Relaxed surfaces of Pb2TlCl6Br (P21/m)

Miller indices refer to the conventional cell with roughly a = 7.9 Å, b = 4.1 Å, c = 17.8 Å, beta = 96.2°. A slab's termination, or an adsorbate's site, needn't be the most stable one. Unless it was free, the lattice is the bulk crystal's, which may come from another functional.

A (001) slab (2 Br, 12 Cl, 4 Pb and 2 Tl atoms), relaxed in r2SCAN+rVV10:
20
Lattice="4.0967 0 0 0 7.8932 0 0 0 30.3164" pbc="T T F"
Cl 3.073 3.822 7.18
Br 1.024 0.568 8.264
Tl 1.024 3.034 8.65
Cl 1.024 5.357 9.686
Cl 3.073 2.702 10.719
Pb 3.073 5.317 11.881
Cl 1.024 7.831 12.107
Cl 1.024 3.913 13.347
Pb 3.073 1.381 13.539
Cl 3.073 6.585 14.662
Cl 1.024 1.308 15.654
Pb 1.024 6.513 16.778
Cl 3.073 3.98 16.969
Cl 3.073 0.062 18.21
Pb 1.024 2.576 18.435
Cl 1.024 5.191 19.598
Cl 3.073 2.536 20.63
Tl 3.073 4.859 21.666
Br 3.073 7.326 22.052
Cl 1.024 4.071 23.136

A (10-3) slab (6 Br, 36 Cl, 12 Pb and 6 Tl atoms), relaxed in r2SCAN+rVV10 with the first 32 atoms held:
60
Lattice="4.0967 0 0 0 27.8681 0 0 0 31.592" pbc="T T F"
Cl 3.073 11.327 11.932
Cl 1.024 1.25 12.153
Tl 1.024 23.421 12.863
Pb 3.073 15.496 12.978
Cl 3.073 4.001 13.116
Cl 1.024 17.519 13.196
Cl 3.073 7.449 13.453
Cl 1.024 20.967 13.533
Pb 1.024 9.472 13.671
Tl 3.073 1.546 13.786
Cl 3.073 23.717 14.496
Cl 1.024 13.641 14.717
Pb 1.024 5.347 14.851
Br 3.073 27.233 14.995
Cl 3.073 10.739 15.365
Cl 1.024 2.586 15.595
Cl 3.073 16.229 15.997
Cl 1.024 8.076 16.227
Br 1.024 19.449 16.597
Pb 3.073 13.467 16.741
Cl 3.073 5.173 16.875
Cl 1.024 22.965 17.096
Tl 1.024 17.268 17.806
Pb 3.073 9.342 17.921
Cl 1.024 11.365 18.139
Cl 3.073 25.715 18.059
Cl 3.073 1.295 18.396
Cl 1.024 14.813 18.476
Pb 1.024 3.318 18.614
Tl 3.073 23.261 18.729
Cl 3.073 17.564 19.439
Cl 1.024 7.487 19.66
Cl 1.024 7.299 7.138
Cl 3.073 10.078 8.114
Cl 3.073 13.507 8.388
Tl 3.073 7.618 8.772
Pb 1.024 15.517 8.91
Cl 1.024 19.615 9.719
Pb 1.024 11.377 9.888
Br 3.073 5.493 10.069
Cl 3.073 16.777 10.32
Cl 1.024 8.678 10.62
Cl 3.073 22.478 11.026
Cl 1.024 14.129 11.204
Pb 3.073 19.85 11.584
Br 1.024 25.633 11.691
Br 3.073 21.049 19.901
Pb 1.024 26.832 20.008
Cl 3.073 4.685 20.388
Cl 1.024 24.204 20.566
Cl 3.073 10.136 20.972
Cl 1.024 2.037 21.272
Br 1.024 13.321 21.523
Pb 3.073 7.437 21.704
Cl 3.073 27.067 21.873
Pb 3.073 3.297 22.682
Tl 1.024 11.196 22.82
Cl 1.024 5.307 23.204
Cl 1.024 8.737 23.477
Cl 3.073 11.515 24.454

A (10-1) slab (4 Br, 24 Cl, 8 Pb and 4 Tl atoms), relaxed in r2SCAN+rVV10:
40
Lattice="4.0967 0 0 0 18.4356 0 0 0 28.0902" pbc="T T F"
Cl 3.073 12.805 7.074
Cl 1.024 17.525 7.274
Cl 1.024 2.544 7.506
Cl 1.024 9.897 7.572
Pb 1.024 14.821 8.049
Pb 3.073 0.995 8.465
Tl 3.073 10.95 8.866
Br 1.024 6.293 9.217
Cl 3.073 15.671 9.794
Cl 1.024 12.704 9.981
Cl 3.073 3.305 10.559
Cl 1.024 0.441 10.961
Br 3.073 9.614 10.983
Tl 1.024 5.204 11.461
Pb 1.024 14.81 12.274
Cl 3.073 6.394 12.635
Pb 3.073 1.467 12.687
Cl 3.073 16.81 12.996
Cl 3.073 12.969 13.063
Cl 1.024 3.557 13.416
Cl 3.073 9.792 14.674
Cl 1.024 0.38 15.027
Cl 1.024 14.975 15.094
Pb 1.024 11.882 15.403
Cl 1.024 6.955 15.455
Pb 3.073 16.974 15.816
Tl 3.073 8.145 16.629
Br 1.024 3.735 17.108
Cl 3.073 12.908 17.129
Cl 1.024 10.044 17.532
Cl 3.073 0.645 18.109
Cl 1.024 16.114 18.296
Br 3.073 7.056 18.873
Tl 1.024 2.399 19.224
Pb 1.024 12.354 19.625
Pb 3.073 16.964 20.041
Cl 3.073 3.452 20.518
Cl 3.073 10.805 20.584
Cl 3.073 14.259 20.816
Cl 1.024 0.544 21.016

A (10-2) slab (4 Br, 24 Cl, 8 Pb and 4 Tl atoms), relaxed in r2SCAN+rVV10 with the first 16 atoms held:
40
Lattice="4.0967 0 0 0 22.2699 0 0 0 24.7791" pbc="T T F"
Cl 1.024 21.067 10.013
Cl 1.024 15.574 10.615
Cl 1.024 5.866 10.71
Br 3.073 12.301 10.745
Cl 3.073 8.762 11.038
Cl 1.024 2.43 11.146
Cl 3.073 18.381 11.289
Pb 3.073 0.408 11.383
Pb 1.024 16.959 13.396
Cl 1.024 21.256 13.49
Cl 3.073 14.937 13.633
Cl 1.024 8.605 13.741
Br 1.024 5.066 14.034
Cl 3.073 11.501 14.069
Cl 3.073 1.793 14.164
Cl 3.073 18.569 14.766
Cl 1.024 3.756 7.29
Cl 1.024 13.576 7.429
Cl 3.073 19.835 7.355
Pb 1.024 21.862 7.428
Cl 3.073 6.809 7.942
Br 1.024 10.05 7.899
Cl 3.073 16.395 7.871
Cl 3.073 1.139 8.536
Tl 3.073 14.071 9.008
Pb 3.073 4.333 9.072
Pb 1.024 17.977 9.296
Tl 1.024 8.107 9.491
Tl 3.073 9.26 15.288
Pb 3.073 21.66 15.483
Pb 1.024 13.034 15.707
Tl 1.024 3.296 15.771
Cl 1.024 16.227 16.243
Cl 1.024 10.557 16.837
Cl 1.024 0.972 16.908
Br 3.073 7.317 16.88
Cl 3.073 3.791 17.35
Pb 3.073 17.775 17.351
Cl 1.024 19.802 17.424
Cl 3.073 13.611 17.489

A (001) slab (4 Br, 24 Cl, 8 Pb and 4 Tl atoms), relaxed in r2SCAN+rVV10 with the first 22 atoms held:
40
Lattice="4.0967 0 0 0 7.8932 0 0 0 47.7688" pbc="T T F"
Cl 3.073 6.585 14.661
Cl 1.024 1.308 15.656
Pb 1.024 6.512 16.774
Cl 3.073 3.977 16.968
Cl 3.073 0.06 18.211
Pb 1.024 2.573 18.437
Cl 1.024 5.192 19.587
Cl 3.073 2.537 20.633
Tl 3.073 4.87 21.648
Br 3.073 7.327 22.071
Cl 1.024 4.078 23.106
Cl 3.073 1.863 24.662
Br 1.024 6.506 25.698
Tl 1.024 1.071 26.121
Cl 1.024 3.404 27.135
Cl 3.073 0.748 28.182
Pb 3.073 3.367 29.332
Cl 1.024 5.881 29.558
Cl 1.024 1.964 30.8
Pb 3.073 7.322 30.994
Cl 3.073 4.632 32.113
Cl 1.024 7.248 33.108
Cl 3.073 3.822 7.18
Br 1.024 0.568 8.264
Tl 1.024 3.034 8.65
Cl 1.024 5.357 9.686
Cl 3.073 2.702 10.719
Pb 3.073 5.317 11.881
Cl 1.024 7.831 12.107
Cl 1.024 3.913 13.347
Pb 3.073 1.381 13.539
Pb 1.024 4.56 34.23
Cl 3.073 2.027 34.422
Cl 3.073 6.003 35.662
Pb 1.024 0.623 35.888
Cl 1.024 3.239 37.05
Cl 3.073 0.584 38.082
Tl 3.073 2.906 39.118
Br 3.073 5.373 39.504
Cl 1.024 2.119 40.588
